Relaxed structures: F-43m ZnTe(110) on P42/mnm TiO2(110)

3 cells of ZnTe(110) on 4 of TiO2(110), with [001] along [001]; the film is strained by +0.5% and −2.8% in the plane and +1.3% along its normal. The learned potential PET-MAD placed the film on the substrate, for up to three pairs of terminations. DFT then relaxed up to 6 Å on each side of the interface, with the rest of the substrate held and the rest of the film rigid, and the same atoms of each slab alone.

The interface (96 O, 27 Te, 48 Ti and 27 Zn atoms), relaxed in r2SCAN+rVV10:
198
Lattice="5.9148 0 0 0 12.9754 0 0 0 51.84" pbc="T T F"
O 0.01 6.484 6.699
O 2.968 6.484 6.699
O 0.01 12.972 6.699
O 2.968 12.972 6.699
Ti 1.497 0.003 7.761
Ti 4.454 0.003 7.761
O 1.484 2.026 7.827
O 4.441 2.026 7.827
O 1.485 4.46 7.833
O 4.442 4.46 7.833
Ti 1.497 6.491 7.761
Ti 4.454 6.491 7.761
O 1.484 8.514 7.827
O 4.441 8.514 7.827
O 1.485 10.948 7.833
O 4.442 10.948 7.833
Ti 0.004 3.245 8.155
Ti 2.961 3.245 8.155
Ti 0.004 9.732 8.155
Ti 2.961 9.732 8.155
O 0 0.003 9.238
O 2.958 0.003 9.238
O 0 6.491 9.238
O 2.958 6.491 9.238
O 0 3.242 9.952
O 2.957 3.242 9.952
O 0 9.73 9.952
O 2.957 9.73 9.952
Ti 0.012 -0.001 11.09
Ti 2.969 -0.001 11.09
Ti 0.012 6.487 11.09
Ti 2.969 6.487 11.09
O 1.478 1.298 11.199
O 4.436 1.298 11.199
O 1.478 5.187 11.198
O 4.435 5.187 11.198
O 1.478 7.786 11.199
O 4.436 7.786 11.199
O 1.478 11.675 11.198
O 4.435 11.675 11.198
Ti 1.478 3.243 11.31
Ti 4.436 3.243 11.31
Ti 1.478 9.731 11.31
Ti 4.436 9.731 11.31
O 0 3.244 12.486
O 2.957 3.244 12.486
O 0 9.732 12.486
O 2.957 9.732 12.486
O 0 0 13.19
O 2.957 0 13.19
O 0 6.488 13.19
O 2.957 6.488 13.19
Ti 1.479 0 14.46
Ti 4.436 0 14.46
O 1.479 1.974 14.46
O 4.436 1.974 14.46
Ti 0 3.244 14.46
Ti 2.957 3.244 14.46
O 1.479 4.514 14.46
O 4.436 4.514 14.46
Ti 1.479 6.488 14.46
Ti 4.436 6.488 14.46
O 1.479 8.462 14.46
O 4.436 8.462 14.46
Ti 0 9.732 14.46
Ti 2.957 9.732 14.46
O 1.479 11.001 14.46
O 4.436 11.001 14.46
O 0 0 15.73
O 2.957 0 15.73
O 0 6.488 15.73
O 2.957 6.488 15.73
O 0 3.244 16.434
O 2.957 3.244 16.434
O 0 9.732 16.434
O 2.957 9.732 16.434
Ti 0 0 17.704
Ti 2.957 0 17.704
O 1.479 1.27 17.704
O 4.436 1.27 17.704
Ti 1.479 3.244 17.704
Ti 4.436 3.244 17.704
O 1.479 5.218 17.704
O 4.436 5.218 17.704
Ti 0 6.488 17.704
Ti 2.957 6.488 17.704
O 1.479 7.758 17.704
O 4.436 7.758 17.704
Ti 1.479 9.732 17.704
Ti 4.436 9.732 17.704
O 1.479 11.705 17.704
O 4.436 11.705 17.704
O 0 3.244 18.974
O 2.957 3.244 18.974
O 0 9.732 18.974
O 2.957 9.732 18.974
O 0 0 19.678
O 2.957 0 19.678
O 0 6.488 19.678
O 2.957 6.488 19.678
Ti 1.488 0.055 20.872
Ti 4.425 0.053 20.879
O 1.478 1.965 20.941
O 1.477 4.54 20.944
Ti 1.478 6.541 20.876
Ti 4.433 6.539 20.875
O 1.478 8.439 20.934
O 4.438 8.437 20.944
O 4.44 1.96 20.952
Ti 2.948 3.291 21.012
Ti 5.911 3.285 21.03
O 4.436 4.54 20.953
Ti 2.951 9.774 21.013
Ti 5.913 9.767 21.03
O 1.477 11.014 20.951
O 4.437 11.017 20.961
O 0.015 -0.001 22.187
O 2.946 0.004 22.219
O 0.006 6.491 22.238
O 2.947 6.492 22.257
O 0.013 3.273 22.913
O 2.947 3.27 22.893
O 0.013 9.696 22.913
O 2.946 9.694 22.892
Ti 5.904 6.484 24.044
Ti 5.909 12.968 23.986
Ti 2.953 6.484 24.073
Ti 2.949 12.973 24.089
O 4.449 1.232 24.18
O 4.447 11.732 24.172
O 1.465 1.214 24.292
Ti 4.383 3.213 24.267
O 4.436 5.251 24.328
O 4.436 7.714 24.338
Ti 4.384 9.753 24.268
O 1.466 11.75 24.282
Ti 1.439 3.229 24.372
O 1.464 5.252 24.385
O 1.463 7.711 24.398
Ti 1.44 9.736 24.372
O 2.951 3.125 25.385
O 2.951 9.844 25.384
O 5.875 3.094 25.496
O 5.875 9.875 25.495
Te 4.056 12.971 27.217
Zn 5.322 2.389 27.453
Zn 5.321 10.581 27.456
Te 3.907 4.535 27.734
Te 3.906 8.435 27.736
Zn 5.282 6.485 28.529
Zn 2.677 12.971 29.519
Te 1.076 2.118 29.587
Te 1.076 10.848 29.588
Zn 2.606 4.213 29.912
Zn 2.606 8.754 29.914
Te 1.284 6.483 30.12
Zn 5.632 2.076 31.872
Zn 5.631 10.89 31.873
Te 4.023 12.971 31.855
Te 4.128 4.242 32.03
Te 4.128 8.724 32.031
Zn 5.473 6.483 32.052
Te 1.125 2.157 34.134
Zn 2.615 4.319 34.134
Te 1.125 6.482 34.134
Zn 2.615 8.644 34.134
Te 1.125 10.807 34.134
Zn 2.615 12.969 34.134
Zn 5.572 2.156 36.313
Te 4.083 4.32 36.312
Zn 5.572 6.481 36.313
Te 4.083 8.645 36.312
Zn 5.572 10.806 36.313
Te 4.083 12.97 36.312
Te 1.125 2.157 38.491
Zn 2.615 4.319 38.492
Te 1.125 6.482 38.491
Zn 2.615 8.644 38.492
Te 1.125 10.807 38.491
Zn 2.615 12.969 38.492
Zn 5.559 2.161 40.638
Zn 5.559 6.487 40.638
Zn 5.559 10.812 40.638
Te 4.066 0 40.687
Te 4.066 4.325 40.687
Te 4.066 8.65 40.687
Te 1.133 2.168 42.806
Te 1.133 6.493 42.806
Te 1.133 10.819 42.806
Zn 2.635 0.005 42.928
Zn 2.635 4.33 42.928
Zn 2.635 8.655 42.928
Zn 5.103 2.169 44.496
Zn 5.103 6.494 44.496
Zn 5.103 10.819 44.496
Te 3.905 0.007 45.227
Te 3.905 4.332 45.227
Te 3.905 8.657 45.227

The strained slab of F-43m ZnTe(110) alone (27 Te and 27 Zn atoms), relaxed in r2SCAN+rVV10:
54
Lattice="5.9148 0 0 0 12.9754 0 0 0 32" pbc="T T F"
Te 3.916 4.323 7.086
Te 3.916 8.647 7.085
Te 3.916 12.973 7.086
Zn 5.11 2.16 7.816
Zn 5.111 6.485 7.816
Zn 5.11 10.81 7.816
Zn 2.647 4.321 9.386
Zn 2.647 8.646 9.385
Zn 2.646 12.971 9.385
Te 1.142 2.159 9.507
Te 1.143 6.484 9.506
Te 1.143 10.808 9.507
Te 4.079 4.315 11.625
Te 4.079 8.642 11.625
Te 4.079 12.966 11.624
Zn 5.57 2.152 11.675
Zn 5.57 6.477 11.675
Zn 5.57 10.802 11.675
Te 1.141 2.148 13.822
Zn 2.63 4.309 13.822
Te 1.141 6.473 13.822
Zn 2.63 8.634 13.822
Te 1.141 10.798 13.822
Zn 2.63 12.959 13.822
Zn 5.588 2.147 16.001
Te 4.098 4.31 16
Zn 5.588 6.472 16.001
Te 4.098 8.636 16
Zn 5.588 10.797 16.001
Te 4.098 12.961 16
Te 1.141 2.148 18.179
Zn 2.63 4.309 18.18
Te 1.141 6.473 18.179
Zn 2.63 8.634 18.18
Te 1.141 10.798 18.179
Zn 2.63 12.959 18.18
Zn 5.574 2.152 20.326
Zn 5.574 6.477 20.326
Zn 5.574 10.802 20.326
Te 4.081 4.316 20.375
Te 4.081 8.641 20.375
Te 4.081 12.966 20.375
Te 1.149 2.159 22.494
Te 1.149 6.484 22.494
Te 1.149 10.809 22.494
Zn 2.651 4.321 22.616
Zn 2.651 8.646 22.616
Zn 2.651 12.971 22.616
Zn 5.118 2.16 24.184
Zn 5.118 6.485 24.184
Zn 5.118 10.81 24.184
Te 3.92 4.323 24.915
Te 3.92 8.648 24.915
Te 3.92 12.973 24.915
